Relaxed point defects in LiNbO2 (P63/mmc)

Each is one defect in a periodic cell, named by the atoms that it adds and removes. Nearby atoms may have rearranged, and its site needn't be the most stable one. Unless it was free, the lattice is the bulk crystal's, which may come from another functional.

One interstitial Au atom (AuLi24Nb24O48, charge -3), loosely relaxed in HSE06:
97
Lattice="8.7097 5.0285 0 0 10.0571 0 0 0 10.4361" pbc="T T T"
Li 8.201 4.854 0.03
Li 5.673 4.992 0.034
Li 2.956 5.211 0.008
Li 4.406 7.495 0.014
Li 1.446 7.627 0.014
Li 3.388 9.892 0.023
Li 5.921 10.016 0.03
Li 8.644 10.243 0.011
Li 7.201 12.521 0.016
Li 7.295 7.481 0.077
Li 4.317 12.513 0.065
Li 1.439 3.462 0.261
Au 1.437 1.015 0.607
O 5.798 3.359 1.338
O 4.329 5.861 1.332
O 7.141 5.863 1.336
O 2.947 8.341 1.296
O 5.807 8.38 1.337
O 4.462 10.883 1.33
O 7.268 10.896 1.334
O 8.672 13.377 1.296
O 2.945 3.393 1.387
O 1.442 5.829 1.37
O 8.641 8.431 1.386
Nb 1.466 9.228 2.59
Nb 1.434 4.145 2.74
Nb 4.348 4.193 2.696
Nb 7.246 4.214 2.681
Nb 0.001 6.712 2.669
Nb 2.891 6.706 2.669
Nb 5.769 6.702 2.686
Nb 8.624 6.69 2.722
Nb 4.366 9.227 2.676
Nb 7.245 9.229 2.7
Nb 2.976 11.707 2.695
Nb 5.829 11.738 2.679
O 5.797 3.359 4.01
O 1.442 5.876 4.013
O 4.324 5.871 4.011
O 2.905 8.378 3.993
O 5.794 8.382 4.015
O 1.452 10.87 3.985
O 4.403 10.883 4.043
O 7.266 10.911 4.007
O 8.696 13.419 3.99
O 2.892 3.379 4.063
O 7.18 5.848 4.058
O 8.689 8.419 4.076
Li 5.777 4.982 5.243
Li 1.446 7.546 5.219
Li 4.342 7.512 5.243
Li 5.819 10.015 5.243
Li 7.258 12.544 5.241
Li 1.449 2.477 5.313
Li 4.317 2.499 5.27
Li 2.893 4.968 5.299
Li 7.279 7.527 5.274
Li 0.038 10.018 5.251
Li 2.859 10.018 5.25
Li 8.705 10.002 5.3
O 4.324 4.116 6.516
O 5.759 6.635 6.463
O 0.001 6.662 6.471
O 2.896 6.663 6.475
O 4.383 9.125 6.457
O 7.279 9.147 6.521
O 1.449 9.167 6.49
O 5.848 11.667 6.457
O 7.22 14.153 6.465
O 1.449 4.125 6.628
O 8.693 6.633 6.576
O 2.915 11.663 6.579
Nb 4.309 5.792 7.82
Nb 7.156 5.754 7.775
Nb 1.447 5.885 7.827
Nb 2.91 8.344 7.804
Nb 5.833 8.287 7.816
Nb 4.452 10.783 7.773
Nb 7.295 10.824 7.819
Nb 5.769 13.314 7.814
Nb 8.696 13.373 7.804
Nb 1.446 10.877 7.943
Nb 0.036 3.227 7.977
Nb 2.863 3.231 7.98
O 5.718 6.608 9.137
O 1.448 9.117 9.142
O 4.434 9.102 9.132
O 5.886 11.638 9.139
O 7.171 14.126 9.124
O 4.349 4.127 9.213
O 8.275 6.428 9.186
O 2.921 6.733 9.151
O 7.26 9.156 9.205
O 3.329 11.463 9.175
O 8.687 11.763 9.153
O 1.447 4.593 9.293
O 1.448 2.408 9.361
